Relaxed structures from a DFT study of the Σ61 (954)[-111] symmetric tilt grain boundary in fcc Cu

They can include metastable forms and reference structures, such as a clean host or a free molecule. Learned potentials proposed many of the starting structures, and made any amorphous part.

One form of the boundary (Cu148), relaxed in r2SCAN:
148
Lattice="6.1932 0 0 -2.0644 11.401 0 0 0 24.3211" pbc="T T T"
Cu 3.472 4.408 0.025
Cu 3.474 1.889 0.207
Cu 1.403 10.813 0.431
Cu 1.392 8.29 0.6
Cu 1.377 5.742 0.758
Cu 1.412 3.212 0.942
Cu 1.438 0.725 1.118
Cu -0.655 9.627 1.227
Cu -0.677 7.094 1.338
Cu -0.683 4.503 1.531
Cu 5.555 1.96 1.74
Cu 3.48 10.88 1.9
Cu 3.459 8.369 1.992
Cu 3.433 5.826 2.089
Cu 3.466 3.259 2.312
Cu 3.504 0.803 2.637
Cu 1.413 9.698 2.751
Cu 1.39 7.166 2.863
Cu 1.35 4.605 3.036
Cu 1.456 2.107 3.277
Cu -0.652 8.506 3.425
Cu -0.631 11.014 3.372
Cu -0.68 5.971 3.485
Cu 5.509 3.309 3.787
Cu 5.551 0.857 4.059
Cu 3.469 9.747 4.128
Cu 3.456 7.222 4.176
Cu 3.442 4.681 4.257
Cu 3.529 2.221 4.939
Cu 1.444 11.081 5.025
Cu 1.437 8.562 5.098
Cu 1.423 6.036 5.17
Cu 1.332 3.456 5.401
Cu 1.4 0.964 5.519
Cu -0.678 7.361 5.543
Cu -0.676 9.856 5.541
Cu -0.682 4.879 5.563
Cu 5.179 0.849 6.496
Cu 3.103 7.331 6.541
Cu 3.118 9.805 6.532
Cu 3.065 4.809 6.553
Cu 4.8 3.18 6.979
Cu 4.96 6.056 7.488
Cu 2.999 0.973 7.631
Cu 0.788 2.174 7.576
Cu 0.783 4.668 7.615
Cu 0.895 7.245 7.61
Cu -1.187 8.572 7.556
Cu 0.923 9.803 7.634
Cu -1.175 11.084 7.583
Cu 2.769 3.339 8.434
Cu 2.765 5.946 8.659
Cu 2.792 8.486 8.721
Cu 2.808 10.979 8.775
Cu 4.833 1.993 9.046
Cu 4.808 4.505 9.245
Cu 4.791 7.181 9.538
Cu -1.38 9.727 9.636
Cu 0.722 0.829 9.708
Cu 0.697 3.318 9.811
Cu 0.649 5.854 9.895
Cu 0.685 8.399 9.999
Cu 0.72 10.913 10.125
Cu 2.763 1.977 10.474
Cu 2.736 4.52 10.675
Cu 2.702 7.076 10.848
Cu 2.712 9.588 10.974
Cu 4.802 0.652 11.135
Cu 4.81 3.165 11.296
Cu 4.798 5.72 11.468
Cu -1.409 8.31 11.672
Cu -1.396 10.829 11.808
Cu 0.68 1.922 11.932
Cu 0.678 4.449 12.04
Cu 0.657 6.993 12.185
Cu 0.654 9.512 12.367
Cu 2.726 0.588 12.592
Cu 2.737 3.111 12.76
Cu 2.752 5.659 12.919
Cu 2.717 8.189 13.102
Cu 2.691 10.676 13.278
Cu 4.784 1.774 13.388
Cu 4.806 4.307 13.499
Cu 4.812 6.899 13.692
Cu -1.427 9.441 13.901
Cu 0.649 0.521 14.06
Cu 0.67 3.032 14.152
Cu 0.696 5.575 14.25
Cu 0.663 8.142 14.473
Cu 0.625 10.598 14.797
Cu 2.716 1.703 14.912
Cu 2.739 4.235 15.024
Cu 2.779 6.796 15.197
Cu 2.673 9.294 15.437
Cu 4.759 0.387 15.532
Cu 4.781 2.895 15.585
Cu 4.809 5.43 15.646
Cu -1.38 8.092 15.948
Cu -1.422 10.545 16.22
Cu 0.66 1.654 16.288
Cu 0.673 4.179 16.336
Cu 0.687 6.721 16.417
Cu 0.6 9.18 17.099
Cu 2.685 0.32 17.185
Cu 2.691 2.839 17.259
Cu 2.706 5.366 17.33
Cu 2.797 7.945 17.562
Cu 4.805 1.545 17.702
Cu 4.807 4.04 17.703
Cu 4.811 6.522 17.723
Cu 2.728 10.437 17.679
Cu 1.011 1.596 18.693
Cu 1.026 4.07 18.701
Cu 1.064 6.592 18.713
Cu -1.05 10.552 18.657
Cu -0.672 8.222 19.14
Cu -0.831 5.345 19.648
Cu 5.304 0.317 19.744
Cu 5.316 2.829 19.717
Cu 3.341 9.227 19.736
Cu 3.206 1.598 19.794
Cu 3.234 4.156 19.77
Cu 3.346 6.733 19.776
Cu 1.13 10.428 19.792
Cu 1.36 8.062 20.594
Cu 1.364 5.455 20.819
Cu 1.321 0.422 20.936
Cu 1.337 2.915 20.882
Cu -0.704 9.408 21.206
Cu -0.679 6.896 21.405
Cu -0.662 4.22 21.698
Cu 5.509 1.674 21.796
Cu 3.407 10.573 21.869
Cu 3.432 8.084 21.971
Cu 3.48 5.547 22.056
Cu 3.444 3.002 22.159
Cu 3.409 0.488 22.285
Cu 1.366 9.424 22.635
Cu 1.393 6.881 22.835
Cu 1.426 4.325 23.009
Cu 1.417 1.814 23.135
Cu -0.673 10.749 23.295
Cu -0.681 8.236 23.457
Cu -0.669 5.681 23.628
Cu 5.538 3.091 23.832
Cu 5.525 0.572 23.968
Cu 3.449 9.479 24.093
Cu 3.451 6.952 24.201

One form of the boundary (Cu152), relaxed in r2SCAN:
152
Lattice="6.1932 0 0 -2.0644 11.401 0 0 0 25.0722" pbc="T T T"
Cu 4.341 7.577 0.11
Cu 4.406 5.057 0.287
Cu 4.439 2.549 0.44
Cu 4.39 0.046 0.531
Cu 2.269 8.928 0.672
Cu 2.301 6.378 0.895
Cu 2.369 3.846 1.132
Cu 2.354 1.337 1.313
Cu 0.222 10.219 1.425
Cu 0.211 7.701 1.556
Cu 0.275 5.182 1.751
Cu 0.31 2.68 1.926
Cu 0.255 0.157 2.018
Cu 4.342 8.991 2.173
Cu 4.366 6.439 2.376
Cu 4.431 3.944 2.588
Cu 4.408 1.454 2.704
Cu 2.282 10.337 2.771
Cu 2.278 7.793 2.909
Cu 2.336 5.224 3.188
Cu 2.362 2.754 3.487
Cu 2.322 0.232 3.589
Cu 0.204 9.088 3.704
Cu 0.218 6.561 3.853
Cu 0.284 1.569 4.147
Cu 0.297 4.076 4.074
Cu -1.825 10.444 4.176
Cu 4.365 7.831 4.403
Cu 4.364 5.335 4.738
Cu 4.391 0.316 4.911
Cu 4.407 2.843 4.88
Cu 2.294 9.187 4.952
Cu 2.32 6.681 5.087
Cu 2.369 4.2 5.751
Cu 2.394 1.634 5.852
Cu 0.318 10.487 5.918
Cu 0.182 7.922 6.048
Cu 0.148 5.419 6.186
Cu 0.283 0.396 6.275
Cu 0.283 2.903 6.273
Cu 4.382 9.328 6.252
Cu 4.066 0.345 7.303
Cu 4.042 2.871 7.312
Cu 1.925 6.671 7.311
Cu 1.993 9.205 7.305
Cu 3.994 5.355 7.369
Cu 3.937 7.809 7.95
Cu 3.904 10.46 8.245
Cu -0.211 1.598 8.283
Cu -0.203 4.124 8.304
Cu -0.229 6.592 8.424
Cu -0.214 9.127 8.416
Cu 1.889 0.276 8.452
Cu 1.902 2.799 8.591
Cu 1.846 5.23 9.136
Cu 1.784 7.845 9.386
Cu 3.868 1.489 9.528
Cu 1.763 10.381 9.472
Cu 3.908 3.962 9.642
Cu 3.866 6.433 9.907
Cu 3.837 8.998 10.146
Cu 5.915 0.197 10.325
Cu -0.206 2.732 10.404
Cu -0.237 5.222 10.556
Cu -0.301 7.739 10.694
Cu -0.302 10.258 10.773
Cu 1.828 1.371 10.882
Cu 1.862 3.866 11.139
Cu 1.793 6.416 11.39
Cu 1.748 8.966 11.586
Cu 3.85 0.081 11.704
Cu 3.917 2.579 11.805
Cu 3.89 5.081 11.99
Cu 3.83 7.603 12.192
Cu 3.836 10.139 12.348
Cu -0.227 1.297 12.493
Cu -0.212 3.824 12.646
Cu -0.277 6.345 12.823
Cu -0.31 8.852 12.976
Cu -0.261 11.355 13.067
Cu 1.86 2.473 13.208
Cu 1.828 5.023 13.431
Cu 1.76 7.555 13.669
Cu 1.775 10.064 13.85
Cu 3.907 1.182 13.961
Cu 3.918 3.7 14.092
Cu 3.854 6.219 14.287
Cu 3.819 8.721 14.462
Cu 3.874 11.244 14.554
Cu -0.213 2.41 14.71
Cu -0.237 4.962 14.913
Cu -0.303 7.457 15.124
Cu -0.279 9.947 15.24
Cu 1.847 1.064 15.308
Cu 1.851 3.608 15.445
Cu 1.793 6.178 15.724
Cu 1.767 8.647 16.023
Cu 1.807 11.169 16.126
Cu 3.925 2.313 16.24
Cu 3.91 4.84 16.389
Cu 3.832 7.325 16.61
Cu 5.954 0.957 16.712
Cu 3.845 9.832 16.683
Cu -0.237 3.57 16.939
Cu -0.235 6.066 17.274
Cu -0.278 8.558 17.416
Cu -0.263 11.085 17.448
Cu 1.834 2.214 17.488
Cu 1.809 4.72 17.623
Cu 1.76 7.201 18.287
Cu 1.735 9.767 18.388
Cu 3.811 0.914 18.455
Cu 3.946 3.479 18.585
Cu 3.981 5.982 18.722
Cu -0.253 2.073 18.788
Cu 3.846 8.498 18.809
Cu 3.846 11.005 18.811
Cu 2.136 2.196 19.841
Cu 2.204 4.73 19.847
Cu 0.087 8.53 19.848
Cu 0.062 11.056 19.839
Cu 0.135 6.046 19.905
Cu 0.192 3.592 20.486
Cu 0.225 0.941 20.781
Cu 4.332 7.277 20.84
Cu 4.339 9.803 20.819
Cu 4.343 2.274 20.952
Cu 4.358 4.809 20.961
Cu 2.24 11.126 20.988
Cu 2.227 8.602 21.127
Cu 2.283 6.171 21.672
Cu 2.344 3.556 21.922
Cu 2.366 1.02 22.008
Cu 0.26 9.912 22.064
Cu 0.221 7.439 22.178
Cu 0.263 4.968 22.443
Cu 0.291 2.403 22.682
Cu 4.335 8.669 22.94
Cu -1.787 11.204 22.861
Cu 4.366 6.179 23.092
Cu 4.429 3.662 23.231
Cu 4.431 1.143 23.309
Cu 2.3 10.03 23.418
Cu 2.267 7.535 23.675
Cu 2.335 4.985 23.927
Cu 2.38 2.435 24.122
Cu 0.279 11.32 24.241
Cu 0.212 8.822 24.341
Cu 0.239 6.32 24.526
Cu 0.299 3.798 24.728
Cu 0.292 1.262 24.884
Cu 4.356 10.104 25.029

One form of the boundary (Cu144), relaxed in r2SCAN:
144
Lattice="6.1932 0 0 -2.0644 11.401 0 0 0 23.7413" pbc="T T T"
Cu -1.68 10.208 0.048
Cu 4.513 7.721 0.219
Cu 4.436 5.195 0.3
Cu 4.383 2.654 0.392
Cu 4.451 0.091 0.63
Cu 2.415 6.52 1.043
Cu 2.464 9.034 0.964
Cu 2.355 3.995 1.123
Cu 2.319 1.442 1.309
Cu 0.389 10.34 1.581
Cu 0.327 5.331 1.727
Cu 0.38 7.842 1.688
Cu 0.282 2.804 1.773
Cu 0.298 0.153 2.083
Cu 4.46 6.581 2.441
Cu 4.496 9.1 2.392
Cu 4.418 4.053 2.481
Cu 4.404 1.515 2.566
Cu 2.456 10.464 3.24
Cu 2.439 7.912 3.317
Cu 2.384 2.867 3.445
Cu 2.41 5.39 3.378
Cu 2.297 0.291 3.694
Cu 0.292 4.185 3.844
Cu 0.319 6.682 3.847
Cu 0.346 9.2 3.835
Cu 0.286 1.715 3.86
Cu 4.035 4.154 4.85
Cu 4.06 6.637 4.844
Cu 4.061 9.098 4.83
Cu 4.006 1.639 4.861
Cu 5.777 0.036 5.297
Cu -0.292 2.876 5.787
Cu -0.238 5.39 5.836
Cu 1.741 1.502 5.943
Cu -0.205 7.913 5.854
Cu -0.282 10.423 5.869
Cu 1.84 4.064 5.97
Cu 1.883 6.617 6.025
Cu 1.903 9.181 6.083
Cu 3.765 0.183 6.76
Cu 3.729 2.765 6.992
Cu 3.782 5.298 7.04
Cu 3.843 7.802 7.09
Cu 3.818 10.236 7.35
Cu 5.801 1.347 7.58
Cu -0.404 3.997 7.847
Cu -0.318 6.543 7.91
Cu -0.251 9.065 7.98
Cu 1.713 0.157 8.147
Cu 1.636 2.669 8.28
Cu 1.705 5.193 8.374
Cu 1.794 7.724 8.464
Cu 1.775 10.211 8.778
Cu 3.732 1.343 9.029
Cu 3.7 3.878 9.195
Cu 3.791 6.395 9.262
Cu 3.858 8.895 9.418
Cu 5.852 0.023 9.637
Cu -0.415 2.552 9.83
Cu -0.362 5.105 9.985
Cu -0.265 7.638 10.063
Cu -0.288 10.167 10.227
Cu 1.675 1.288 10.444
Cu 1.659 3.777 10.62
Cu 1.748 6.295 10.696
Cu 1.806 8.818 10.857
Cu 1.733 11.349 11.097
Cu 3.709 2.456 11.31
Cu 3.759 4.968 11.409
Cu 3.843 7.484 11.486
Cu 3.845 10.057 11.682
Cu 5.809 1.193 11.918
Cu -0.384 3.68 12.09
Cu -0.307 6.206 12.171
Cu -0.254 8.747 12.263
Cu -0.322 11.31 12.501
Cu 1.665 2.368 12.835
Cu 1.714 4.881 12.913
Cu 1.774 7.406 12.993
Cu 1.81 9.959 13.18
Cu 3.74 1.061 13.452
Cu 3.749 3.559 13.558
Cu 3.802 6.07 13.598
Cu 3.847 8.597 13.644
Cu 3.83 11.248 13.953
Cu -0.367 2.301 14.263
Cu -0.331 4.82 14.311
Cu -0.289 7.348 14.351
Cu -0.275 9.886 14.436
Cu 1.673 0.937 15.11
Cu 1.69 3.489 15.187
Cu 1.719 6.011 15.248
Cu 1.745 8.534 15.316
Cu 1.832 11.11 15.565
Cu 3.783 2.201 15.706
Cu 3.81 4.719 15.718
Cu 3.837 7.216 15.715
Cu 3.843 9.686 15.73
Cu 0.068 2.303 16.701
Cu 0.068 4.764 16.715
Cu 0.094 7.247 16.72
Cu 0.123 9.763 16.732
Cu -1.649 11.365 17.168
Cu 4.411 0.978 17.74
Cu 4.334 3.488 17.725
Cu 4.366 6.011 17.707
Cu 4.421 8.526 17.658
Cu 2.289 7.337 17.841
Cu 2.388 9.899 17.814
Cu 2.246 4.784 17.896
Cu 2.226 2.221 17.954
Cu 0.364 11.218 18.631
Cu 0.347 6.103 18.911
Cu 0.4 8.636 18.863
Cu 0.286 3.599 18.96
Cu 0.311 1.165 19.22
Cu -1.672 10.054 19.451
Cu 4.533 7.405 19.718
Cu 4.447 4.858 19.781
Cu 4.38 2.336 19.85
Cu 2.416 11.244 20.017
Cu 2.424 6.208 20.245
Cu 2.493 8.732 20.151
Cu 2.335 3.677 20.335
Cu 2.354 1.19 20.649
Cu 0.397 10.058 20.9
Cu 0.338 5.006 21.133
Cu 0.429 7.523 21.066
Cu 0.271 2.506 21.288
Cu -1.723 11.378 21.508
Cu 4.544 8.849 21.7
Cu 4.394 3.763 21.934
Cu 4.491 6.296 21.856
Cu 4.417 1.234 22.097
Cu 2.454 10.113 22.315
Cu 2.47 7.624 22.491
Cu 2.381 5.106 22.566
Cu 2.322 2.583 22.727
Cu 2.396 0.052 22.967
Cu 0.419 8.945 23.181
Cu 0.37 6.433 23.28
Cu 0.286 3.917 23.356
Cu 0.284 1.344 23.553

The cleaved cell (Cu144), relaxed in r2SCAN:
144
Lattice="6.1932 0 0 -2.0644 11.401 0 0 0 36.7413" pbc="T T F"
Cu 3.798 1.667 6.85
Cu 3.801 4.156 6.985
Cu 3.817 6.668 7.128
Cu 3.825 9.195 7.272
Cu 5.83 0.323 7.4
Cu -0.361 2.845 7.533
Cu -0.352 5.366 7.675
Cu -0.339 7.893 7.82
Cu -0.351 10.435 7.957
Cu 1.682 1.545 8.117
Cu 1.678 4.061 8.269
Cu 1.699 6.578 8.406
Cu 1.71 9.094 8.553
Cu 3.747 0.183 8.759
Cu 3.721 2.74 8.996
Cu 3.739 5.272 9.136
Cu 3.769 7.803 9.278
Cu 3.774 10.331 9.431
Cu 5.82 1.451 9.619
Cu -0.369 3.97 9.773
Cu -0.334 6.491 9.905
Cu -0.313 9.027 10.049
Cu 1.718 0.151 10.237
Cu 1.681 2.665 10.431
Cu 1.707 5.175 10.578
Cu 1.745 7.701 10.709
Cu 1.745 10.224 10.874
Cu 3.764 1.338 11.074
Cu 3.757 3.857 11.234
Cu 3.801 6.382 11.359
Cu 3.831 8.927 11.514
Cu 5.859 0.053 11.697
Cu -0.377 2.57 11.889
Cu -0.344 5.08 12.023
Cu -0.297 7.611 12.138
Cu -0.296 10.154 12.312
Cu 1.705 1.275 12.537
Cu 1.696 3.769 12.733
Cu 1.746 6.29 12.841
Cu 1.789 8.828 12.979
Cu 1.743 11.354 13.174
Cu 3.743 2.453 13.374
Cu 3.779 4.961 13.476
Cu 3.832 7.494 13.573
Cu 3.843 10.071 13.764
Cu 5.831 1.198 13.989
Cu -0.361 3.681 14.168
Cu -0.311 6.194 14.249
Cu -0.265 8.738 14.351
Cu -0.308 11.305 14.592
Cu 1.689 2.365 14.927
Cu 1.728 4.881 15.02
Cu 1.772 7.411 15.107
Cu 1.813 9.966 15.277
Cu 3.758 1.066 15.533
Cu 3.768 3.561 15.636
Cu 3.807 6.073 15.677
Cu 3.847 8.607 15.734
Cu 3.841 11.253 16.034
Cu -0.35 2.303 16.34
Cu -0.322 4.819 16.397
Cu -0.29 7.344 16.436
Cu -0.271 9.881 16.524
Cu 1.686 0.939 17.195
Cu 1.704 3.492 17.28
Cu 1.724 6.015 17.349
Cu 1.747 8.541 17.417
Cu 1.837 11.12 17.651
Cu 3.803 2.21 17.789
Cu 3.826 4.726 17.801
Cu 3.844 7.221 17.801
Cu 3.852 9.699 17.822
Cu 0.071 2.319 18.784
Cu 0.058 4.773 18.803
Cu 0.079 7.252 18.807
Cu 0.123 9.77 18.822
Cu -1.633 11.383 19.26
Cu 4.434 0.994 19.838
Cu 4.341 3.496 19.83
Cu 4.359 6.014 19.81
Cu 4.414 8.529 19.751
Cu 2.243 4.781 19.939
Cu 2.28 7.339 19.896
Cu 2.392 9.911 19.894
Cu 2.236 2.215 20.002
Cu 0.386 11.226 20.717
Cu 0.398 8.631 20.94
Cu 0.313 3.599 21.049
Cu 0.353 6.095 20.996
Cu 0.351 1.173 21.32
Cu -1.659 10.066 21.532
Cu 4.542 7.405 21.811
Cu 4.485 4.857 21.892
Cu 4.438 2.346 21.962
Cu 2.443 11.257 22.105
Cu 2.499 8.735 22.2
Cu 2.441 6.194 22.292
Cu 2.379 3.669 22.402
Cu 2.406 1.188 22.744
Cu 0.409 10.051 22.966
Cu 0.433 7.505 23.137
Cu 0.376 4.988 23.239
Cu 0.336 2.509 23.401
Cu -1.691 11.394 23.601
Cu 4.54 8.861 23.774
Cu 4.514 6.286 23.954
Cu 4.459 3.758 24.067
Cu 4.478 1.25 24.219
Cu 2.462 10.131 24.377
Cu 2.475 7.615 24.508
Cu 2.425 5.091 24.63
Cu 2.4 2.582 24.817
Cu 2.436 0.05 25.035
Cu 0.402 8.924 25.213
Cu 0.385 6.396 25.368
Cu 0.343 3.886 25.511
Cu 0.349 1.363 25.682
Cu -1.688 10.241 25.863
Cu 4.506 7.716 26.02
Cu 4.474 5.18 26.174
Cu 4.458 2.66 26.32
Cu 4.49 0.141 26.491
Cu 2.447 9.023 26.653
Cu 2.432 6.5 26.784
Cu 2.405 3.982 26.933
Cu 2.404 1.458 27.106
Cu 0.345 10.335 27.296
Cu 0.337 7.809 27.452
Cu 0.317 5.287 27.602
Cu 0.306 2.757 27.749
Cu 0.325 0.194 27.982
Cu 4.471 9.104 28.171
Cu 4.464 6.591 28.316
Cu 4.453 4.067 28.467
Cu 4.46 1.544 28.617
Cu 2.413 10.432 28.761
Cu 2.419 7.899 28.889
Cu 2.414 5.378 29.032
Cu 2.414 2.855 29.187
Cu 2.411 0.331 29.329
Cu 0.394 9.202 29.458
Cu 0.391 6.679 29.608
Cu 0.389 4.17 29.755
Cu 0.387 1.68 29.891

The cleaved cell (Cu144), relaxed in r2SCAN:
144
Lattice="6.1932 0 0 -2.0644 11.401 0 0 0 36.7413" pbc="T T F"
Cu 1.739 2.942 6.633
Cu 3.769 1.671 7.197
Cu 3.762 4.159 7.326
Cu 3.806 6.665 7.503
Cu 3.81 9.19 7.648
Cu 5.812 0.324 7.762
Cu -0.376 2.842 7.885
Cu -0.366 5.355 8.029
Cu -0.352 7.886 8.196
Cu -0.362 10.413 8.341
Cu 1.666 1.497 8.528
Cu 1.66 4.102 8.704
Cu 1.692 6.593 8.792
Cu 1.701 9.093 8.934
Cu 3.745 0.181 9.138
Cu 3.727 2.735 9.386
Cu 3.744 5.269 9.514
Cu 3.763 7.801 9.657
Cu 3.766 10.33 9.805
Cu 5.803 1.446 10.001
Cu -0.386 3.963 10.158
Cu -0.337 6.481 10.277
Cu -0.32 9.017 10.432
Cu 1.708 0.141 10.62
Cu 1.668 2.657 10.816
Cu 1.701 5.174 10.964
Cu 1.741 7.699 11.094
Cu 1.737 10.218 11.257
Cu 3.749 1.331 11.46
Cu 3.743 3.855 11.62
Cu 3.796 6.381 11.741
Cu 3.824 8.926 11.894
Cu 5.846 0.049 12.078
Cu -0.392 2.564 12.273
Cu -0.356 5.074 12.404
Cu -0.306 7.603 12.516
Cu -0.307 10.148 12.694
Cu 1.691 1.269 12.921
Cu 1.682 3.763 13.116
Cu 1.736 6.285 13.222
Cu 1.779 8.823 13.363
Cu 1.73 11.347 13.559
Cu 3.73 2.449 13.755
Cu 3.769 4.958 13.86
Cu 3.823 7.49 13.955
Cu 3.832 10.067 14.147
Cu 5.819 1.193 14.373
Cu -0.374 3.676 14.551
Cu -0.322 6.189 14.629
Cu -0.276 8.733 14.731
Cu -0.322 11.3 14.976
Cu 1.677 2.361 15.31
Cu 1.716 4.875 15.401
Cu 1.761 7.404 15.488
Cu 1.8 9.96 15.66
Cu 3.744 1.06 15.913
Cu 3.754 3.556 16.015
Cu 3.795 6.067 16.059
Cu 3.835 8.602 16.116
Cu 3.827 11.249 16.417
Cu -0.363 2.298 16.714
Cu -0.334 4.814 16.776
Cu -0.302 7.337 16.815
Cu -0.284 9.875 16.907
Cu 1.672 0.934 17.578
Cu 1.69 3.484 17.668
Cu 1.71 6.007 17.732
Cu 1.733 8.533 17.8
Cu 1.821 11.112 18.035
Cu 3.792 2.202 18.167
Cu 3.812 4.717 18.182
Cu 3.83 7.215 18.18
Cu 3.837 9.694 18.205
Cu 0.043 2.311 19.155
Cu 0.037 4.765 19.182
Cu 0.061 7.243 19.186
Cu 0.106 9.759 19.204
Cu -1.643 11.38 19.637
Cu 4.398 8.519 20.132
Cu 4.421 0.984 20.22
Cu 4.319 3.484 20.212
Cu 4.341 6.004 20.189
Cu 2.213 2.195 20.343
Cu 2.224 4.768 20.309
Cu 2.263 7.329 20.269
Cu 2.377 9.901 20.275
Cu 0.375 11.216 21.095
Cu 0.385 8.618 21.319
Cu 0.302 3.585 21.422
Cu 0.34 6.083 21.372
Cu 0.345 1.162 21.702
Cu -1.669 10.057 21.908
Cu 4.531 7.393 22.188
Cu 4.435 2.334 22.344
Cu 4.476 4.844 22.268
Cu 2.435 11.246 22.484
Cu 2.489 8.72 22.575
Cu 2.431 6.18 22.662
Cu 2.371 3.653 22.776
Cu 2.403 1.175 23.123
Cu 0.401 10.04 23.341
Cu 0.422 7.489 23.513
Cu 0.369 4.972 23.613
Cu 0.335 2.496 23.781
Cu -1.696 11.383 23.98
Cu 4.53 8.85 24.147
Cu 4.505 6.273 24.326
Cu 4.456 3.745 24.444
Cu 4.478 1.238 24.6
Cu 2.455 10.119 24.749
Cu 2.466 7.598 24.878
Cu 2.417 5.074 25
Cu 2.399 2.566 25.197
Cu 2.434 0.039 25.411
Cu 0.393 8.909 25.584
Cu 0.376 6.377 25.742
Cu 0.337 3.866 25.892
Cu 0.347 1.355 26.065
Cu -1.696 10.231 26.237
Cu 4.498 7.704 26.392
Cu 4.466 5.168 26.544
Cu 4.465 2.649 26.7
Cu 4.492 0.129 26.867
Cu 2.44 9.005 27.015
Cu 2.426 6.483 27.153
Cu 2.396 3.968 27.3
Cu 2.388 1.447 27.486
Cu 0.333 10.317 27.659
Cu 0.332 7.791 27.818
Cu 0.312 5.261 27.971
Cu 0.308 2.704 28.19
Cu 0.332 0.215 28.376
Cu 4.471 9.103 28.54
Cu 4.463 6.577 28.685
Cu 4.455 4.051 28.83
Cu 4.464 1.539 28.967
Cu 2.419 10.407 29.105
Cu 2.425 7.883 29.253
Cu 2.416 5.36 29.401
Cu 2.399 2.838 29.524
Cu 2.449 0.31 29.655
Cu 0.399 9.188 29.818
Cu 0.397 6.675 29.973
Cu 0.382 4.184 30.109
